Relaxed structures: P6422 TaSi2(10-10) on Fm-3m CaF2(110)

2 cells of TaSi2(10-10) on 3 of CaF2(110), with [0001] along [1-1-2]; the film is strained by +1.4% and −1.4% in the plane and +0.1% along its normal. The learned potential PET-MAD placed the film on the substrate, for up to three pairs of terminations. DFT then relaxed up to 6 Å on each side of the interface, with the rest of the substrate held and the rest of the film rigid, and the same atoms of each slab alone.

The interface (30 Ca, 60 F, 36 Si and 18 Ta atoms), relaxed in r2SCAN+rVV10:
144
Lattice="3.8374 5.4269 0 -7.6747 5.4269 0 0 0 44.8" pbc="T T F"
F 0.003 1.426 7.056
F -3.834 4 7.064
F 0.003 4 7.064
F -3.835 6.853 7.056
F 0.003 6.853 7.056
F -3.834 9.427 7.064
Ca -1.916 2.713 7.244
Ca -5.753 8.14 7.244
Ca -1.916 8.14 7.244
Ca -7.673 5.427 8.915
Ca -3.836 5.427 8.915
Ca 0.001 5.427 8.915
F -5.754 4.078 9.02
F -1.916 4.078 9.02
F 1.921 4.078 9.02
F -5.754 6.775 9.019
F -1.917 6.775 9.019
F 1.921 6.775 9.019
F 0.001 1.355 10.902
Ca -1.918 2.713 10.938
Ca 1.919 2.713 10.938
F -3.836 4.071 10.903
F 0.001 4.071 10.903
F -3.836 6.782 10.902
F 0.001 6.782 10.902
Ca -1.918 8.14 10.938
F -3.836 9.498 10.903
Ca 0 0 12.832
F -1.919 1.357 12.832
F -5.756 4.07 12.832
F -1.919 4.07 12.832
F 1.919 4.07 12.832
Ca -3.837 5.427 12.832
Ca 0 5.427 12.832
F -5.756 6.784 12.832
F -1.919 6.784 12.832
F 0 1.357 14.751
Ca -1.919 2.713 14.751
Ca 1.919 2.713 14.751
F -3.837 4.07 14.751
F 0 4.07 14.751
F -3.837 6.784 14.751
F 0 6.784 14.751
Ca -1.919 8.14 14.751
F -3.837 9.497 14.751
Ca 0 0 16.669
F -1.919 1.357 16.669
F -5.756 4.07 16.669
F -1.919 4.07 16.669
F 1.919 4.07 16.669
Ca -3.837 5.427 16.669
Ca 0 5.427 16.669
F -5.756 6.784 16.669
F -1.919 6.784 16.669
F 0 1.357 18.588
Ca -1.919 2.713 18.588
Ca 1.919 2.713 18.588
F -3.837 4.07 18.588
F 0 4.07 18.588
F -3.837 6.784 18.588
F 0 6.784 18.588
Ca -1.919 8.14 18.588
F -3.837 9.497 18.588
Ca 0 -0.001 20.527
F -1.895 4.071 20.49
F 1.905 4.076 20.481
Ca -3.829 5.41 20.48
Ca -0.008 5.442 20.479
F -5.741 6.776 20.481
F -1.943 6.782 20.489
F -1.908 1.366 20.551
F -1.929 9.487 20.551
F 0.126 1.344 22.441
F -3.744 4.034 22.389
F 0.022 4.065 22.386
F -3.858 6.785 22.388
F -0.094 6.817 22.388
Ca -5.756 8.139 22.405
F -3.963 9.507 22.441
Ca -1.863 2.713 22.468
Ca -1.973 8.138 22.467
F -5.809 4.231 24.071
F 1.972 6.617 24.07
Ca -3.961 5.384 24.176
Ca 0.124 5.465 24.174
Ca -3.837 10.851 24.425
F 1.802 3.939 24.503
F -1.784 4.212 24.533
F -2.05 6.632 24.534
F -5.64 6.909 24.502
Ta -5.755 8.135 26.344
Ta -1.917 5.42 26.478
Si -0.201 1.611 27.068
Si -4.036 4.256 27.071
Si 0.201 6.585 27.072
Si -3.633 9.231 27.067
Si 0.017 4.065 27.533
Si -3.852 6.777 27.532
Ta -2.188 2.933 28.418
Ta 2.204 5.218 28.391
Ta -6.038 5.623 28.391
Ta -1.646 7.908 28.418
Si -5.755 8.134 29.122
Si -1.917 5.42 29.179
Si -0.246 1.546 29.772
Si -4.095 4.263 29.777
Si 0.26 6.578 29.776
Si -3.588 9.294 29.771
Ta 0.004 4.06 30.444
Ta -3.839 6.78 30.444
Si -2.278 2.952 31.103
Si 2.283 5.179 31.094
Si -6.118 5.662 31.094
Si -1.556 7.889 31.102
Si -1.918 5.42 31.774
Si -5.755 8.133 31.767
Ta -0.322 1.57 32.522
Ta -4.159 4.283 32.522
Ta 0.325 6.556 32.519
Ta -3.512 9.27 32.519
Si 0.002 4.065 33.279
Si -3.835 6.778 33.279
Si -2.192 2.924 33.898
Si 2.194 5.202 33.899
Si -6.029 5.637 33.898
Si -1.644 7.916 33.899
Ta -1.919 5.419 34.546
Ta -5.756 8.133 34.546
Si -0.391 1.601 35.17
Si -4.229 4.315 35.17
Si 0.394 6.521 35.172
Si -3.443 9.235 35.172
Si 0.002 4.062 35.957
Si -3.836 6.775 35.957
Ta -2.287 2.962 36.598
Ta 2.287 5.16 36.598
Ta -6.124 5.675 36.598
Ta -1.55 7.874 36.598
Si -1.917 5.415 37.301
Si -5.754 8.129 37.301
Si -0.329 1.839 37.747
Si -4.167 4.552 37.747
Si 0.331 6.288 37.751
Si -3.506 9.001 37.751

The strained slab of P6422 TaSi2(10-10) alone (36 Si and 18 Ta atoms), relaxed in r2SCAN+rVV10:
54
Lattice="3.8374 5.4269 0 -7.6747 5.4269 0 0 0 25.6" pbc="T T F"
Ta -1.916 5.42 7.193
Ta -5.753 8.133 7.193
Si -0.225 1.517 7.547
Si -4.062 4.231 7.547
Si 0.229 6.611 7.545
Si -3.608 9.325 7.545
Si 0.002 4.063 8.227
Si -3.835 6.776 8.227
Ta -2.22 2.923 8.978
Ta 2.224 5.204 8.978
Ta -6.058 5.636 8.978
Ta -1.613 7.917 8.978
Si -1.916 5.42 9.797
Si -5.754 8.133 9.797
Si -0.258 1.55 10.357
Si -4.096 4.263 10.357
Si 0.262 6.576 10.356
Si -3.575 9.289 10.356
Ta 0.002 4.063 11.063
Ta -3.835 6.776 11.063
Si -2.283 2.946 11.681
Si 2.288 5.18 11.681
Si -6.12 5.659 11.681
Si -1.55 7.893 11.681
Si -1.917 5.419 12.383
Si -5.754 8.133 12.383
Ta -0.321 1.569 13.117
Ta -4.158 4.283 13.117
Ta 0.326 6.556 13.114
Ta -3.511 9.269 13.114
Si 0.003 4.064 13.874
Si -3.834 6.777 13.874
Si -2.191 2.923 14.493
Si 2.195 5.202 14.494
Si -6.028 5.637 14.493
Si -1.643 7.915 14.494
Ta -1.918 5.419 15.141
Ta -5.755 8.132 15.141
Si -0.39 1.601 15.765
Si -4.228 4.314 15.765
Si 0.395 6.521 15.767
Si -3.442 9.234 15.767
Si 0.003 4.061 16.552
Si -3.835 6.775 16.552
Ta -2.286 2.962 17.192
Ta 2.288 5.16 17.193
Ta -6.123 5.675 17.192
Ta -1.549 7.873 17.193
Si -1.915 5.415 17.896
Si -5.753 8.128 17.896
Si -0.328 1.838 18.342
Si -4.165 4.552 18.342
Si 0.332 6.287 18.345
Si -3.505 9.001 18.345

The interface (30 Ca, 60 F, 36 Si and 18 Ta atoms), relaxed in r2SCAN+rVV10:
144
Lattice="3.8374 5.4269 0 -7.6747 5.4269 0 0 0 44.8" pbc="T T F"
F 0.003 1.426 7.101
F -3.834 4 7.109
F 0.003 4 7.109
F -3.835 6.853 7.101
F 0.003 6.853 7.101
F -3.834 9.427 7.109
Ca -1.916 2.713 7.289
Ca -5.753 8.14 7.289
Ca -1.916 8.14 7.289
Ca -7.673 5.427 8.96
Ca -3.836 5.427 8.96
Ca 0.001 5.427 8.96
F -5.754 4.078 9.065
F -1.916 4.078 9.065
F 1.921 4.078 9.065
F -5.754 6.775 9.064
F -1.917 6.775 9.064
F 1.921 6.775 9.064
F 0.001 1.355 10.947
F -3.836 4.071 10.948
F 0.001 4.071 10.948
F -3.836 6.782 10.947
F 0.001 6.782 10.947
F -3.836 9.498 10.948
Ca -1.918 2.713 10.983
Ca 1.919 2.713 10.983
Ca -1.918 8.14 10.983
Ca 0 0 12.877
F -1.919 1.357 12.877
F -5.756 4.07 12.877
F -1.919 4.07 12.877
F 1.919 4.07 12.877
Ca -3.837 5.427 12.877
Ca 0 5.427 12.877
F -5.756 6.784 12.877
F -1.919 6.784 12.877
F 0 1.357 14.796
Ca -1.919 2.713 14.796
Ca 1.919 2.713 14.796
F -3.837 4.07 14.796
F 0 4.07 14.796
F -3.837 6.784 14.796
F 0 6.784 14.796
Ca -1.919 8.14 14.796
F -3.837 9.497 14.796
Ca 0 0 16.715
F -1.919 1.357 16.715
F -5.756 4.07 16.715
F -1.919 4.07 16.715
F 1.919 4.07 16.715
Ca -3.837 5.427 16.715
Ca 0 5.427 16.715
F -5.756 6.784 16.715
F -1.919 6.784 16.715
F 0 1.357 18.633
Ca -1.919 2.713 18.633
Ca 1.919 2.713 18.633
F -3.837 4.07 18.633
F 0 4.07 18.633
F -3.837 6.784 18.633
F 0 6.784 18.633
Ca -1.919 8.14 18.633
F -3.837 9.497 18.633
Ca 0.001 0.005 20.537
F 1.959 4.068 20.532
Ca -0.002 5.42 20.537
F -1.925 6.792 20.536
F 1.878 6.784 20.532
F -1.912 9.487 20.537
F -1.956 4.081 20.564
Ca -3.837 5.426 20.565
F -5.719 6.771 20.563
F -0.071 1.396 22.38
F 0.072 4.027 22.38
Ca -1.969 2.742 22.459
F -3.992 4.09 22.547
F -3.682 6.759 22.547
F -0.089 6.76 22.47
Ca -5.706 8.107 22.459
Ca -1.919 8.139 22.466
F -3.75 9.517 22.47
F -1.914 4.275 24.084
F -5.761 6.571 24.083
Ca -0.096 0.133 24.287
F 2.003 4.056 24.263
Ca 0.096 5.288 24.286
F 1.834 6.789 24.259
Ca -3.838 5.423 24.464
F -1.75 6.746 24.746
F -2.088 9.526 24.745
Si -5.875 4.249 26.593
Si -1.801 6.595 26.593
Si 1.949 3.705 26.75
Si -1.952 1.712 26.752
Si -1.947 4.146 27.112
Si -5.73 6.698 27.112
Ta 0.28 5.276 27.819
Ta 3.555 5.568 27.819
Ta -3.561 7.94 27.84
Ta -0.278 8.331 27.84
Si -0.001 2.708 28.558
Si -3.838 5.422 28.619
Si -2.175 1.541 29.261
Si 2.173 3.875 29.26
Si -1.666 6.595 29.253
Si -2.173 9.675 29.254
Ta -1.91 4.072 29.902
Ta -5.766 6.771 29.902
Si -0.353 0.252 30.529
Si -4.189 2.962 30.533
Si 0.352 5.164 30.529
Si -3.488 7.881 30.532
Si -0.002 2.708 31.188
Si -3.839 5.421 31.191
Ta 2.241 3.844 31.949
Ta -1.596 6.558 31.949
Ta 1.594 6.998 31.952
Ta -2.243 9.711 31.952
Si -1.919 4.066 32.706
Si -5.756 6.779 32.706
Si 3.558 5.615 33.349
Si -0.279 8.329 33.349
Si 0.275 5.227 33.35
Si -3.563 7.94 33.35
Ta -0.003 2.707 33.972
Ta -3.84 5.421 33.972
Si 2.268 3.811 34.672
Si -1.569 6.524 34.672
Si 1.567 7.028 34.669
Si -2.271 9.742 34.669
Si -1.918 4.063 35.232
Si -5.755 6.777 35.232
Ta 0.315 5.196 36.049
Ta 3.519 5.649 36.045
Ta -3.522 7.91 36.049
Ta -0.318 8.362 36.045
Si -0.002 2.706 36.824
Si -3.839 5.42 36.824
Si 2.346 3.823 37.498
Si -1.491 6.536 37.498
Si 1.502 7.033 37.484
Si -2.335 9.746 37.484
Ta -1.919 4.071 37.82
Ta -5.756 6.785 37.82

The strained slab of P6422 TaSi2(10-10) alone (36 Si and 18 Ta atoms), relaxed in r2SCAN+rVV10:
54
Lattice="3.8374 5.4269 0 -7.6747 5.4269 0 0 0 25.6" pbc="T T F"
Si -1.996 1.694 7.175
Si 1.995 3.713 7.174
Si -5.833 4.408 7.175
Si -1.843 6.426 7.174
Si -1.921 4.061 7.702
Si -5.758 6.775 7.702
Ta 0.289 5.234 8.356
Ta 3.546 5.6 8.356
Ta -3.549 7.947 8.356
Ta -0.291 8.314 8.356
Si -0.003 2.704 9.052
Si -3.84 5.417 9.052
Si -2.182 1.549 9.749
Si 2.178 3.858 9.748
Si -6.019 4.262 9.749
Si -1.659 6.572 9.748
Ta -1.921 4.061 10.457
Ta -5.758 6.774 10.457
Si 0.354 5.161 11.052
Si 3.478 5.675 11.052
Si -3.483 7.874 11.052
Si -0.36 8.388 11.052
Si -0.003 2.704 11.723
Si -3.841 5.417 11.723
Ta 2.239 3.841 12.479
Ta -1.598 6.554 12.479
Ta 1.592 6.994 12.482
Ta -2.245 9.708 12.482
Si -1.921 4.062 13.236
Si -5.758 6.776 13.236
Si 0.273 5.223 13.881
Si 3.556 5.612 13.879
Si -3.565 7.937 13.881
Si -0.281 8.325 13.879
Ta -0.005 2.704 14.503
Ta -3.842 5.417 14.503
Si 2.266 3.808 15.203
Si -1.572 6.521 15.203
Si 1.565 7.025 15.2
Si -2.273 9.738 15.2
Si -1.92 4.06 15.763
Si -5.757 6.773 15.763
Ta 0.313 5.193 16.579
Ta 3.517 5.645 16.576
Ta -3.524 7.906 16.579
Ta -0.321 8.359 16.576
Si -0.004 2.703 17.355
Si -3.841 5.416 17.355
Si 2.344 3.819 18.029
Si -1.493 6.533 18.029
Si 1.5 7.029 18.015
Si -2.337 9.743 18.015
Ta -1.921 4.068 18.35
Ta -5.758 6.781 18.35
